Relaxed point defects in HgSnCa2 (Fm-3m)

Each is one defect in a periodic cell, named by the atoms that it adds and removes. Nearby atoms may have rearranged, and its site needn't be the most stable one. Unless it was free, the lattice is the bulk crystal's, which may come from another functional.

One Hg vacancy (Ca24Hg11Sn12), relaxed in r2SCAN+rVV10:
47
Lattice="7.5856 0 7.5856 0 -7.5856 -7.5856 7.5856 7.5856 -7.5856" pbc="T T T"
Sn 7.586 0 -11.407
Ca 5.692 -1.894 -9.483
Ca 9.48 -1.89 -9.48
Ca 5.696 1.894 -9.48
Ca 9.477 1.891 -9.477
Hg 3.785 -3.801 -7.588
Sn 3.793 0 -7.586
Hg 7.579 -0.007 -7.579
Sn 11.407 0 -7.586
Sn 7.586 3.821 -7.586
Ca 1.893 -5.692 -5.688
Ca 5.685 -1.901 -5.685
Ca 9.483 -1.894 -5.692
Ca 5.692 1.897 -5.692
Ca 9.48 1.894 -5.696
Ca 13.278 1.897 -5.692
Ca 5.693 5.693 -5.693
Ca 9.483 5.692 -5.692
Hg 0 -3.793 -3.793
Sn 3.795 -3.79 -3.795
Hg 7.588 -3.801 -3.785
Hg 3.785 0.002 -3.785
Sn 7.586 0 -3.793
Hg 11.386 -0.002 -3.801
Sn 3.793 3.793 -3.793
Hg 7.583 3.801 -3.801
Sn 11.376 3.79 -3.79
Ca 5.688 -5.692 -1.893
Ca 1.893 -1.897 -1.893
Ca 5.691 -1.894 -1.89
Ca 9.48 -1.897 -1.894
Ca 1.893 1.893 -1.893
Ca 5.688 1.894 -1.894
Ca 9.486 1.901 -1.901
Ca 13.278 5.692 -1.897
Hg 3.793 -3.793 0
Sn 7.586 -3.821 0
Sn 3.764 0 0
Hg 7.593 0.007 -0.007
Sn 7.586 3.793 0
Hg 11.386 3.801 0.002
Ca 5.694 -1.891 1.891
Ca 9.476 -1.894 1.894
Ca 5.691 1.89 1.894
Ca 9.48 1.894 1.897
Hg 3.793 0 3.793
Sn 7.586 0 3.821
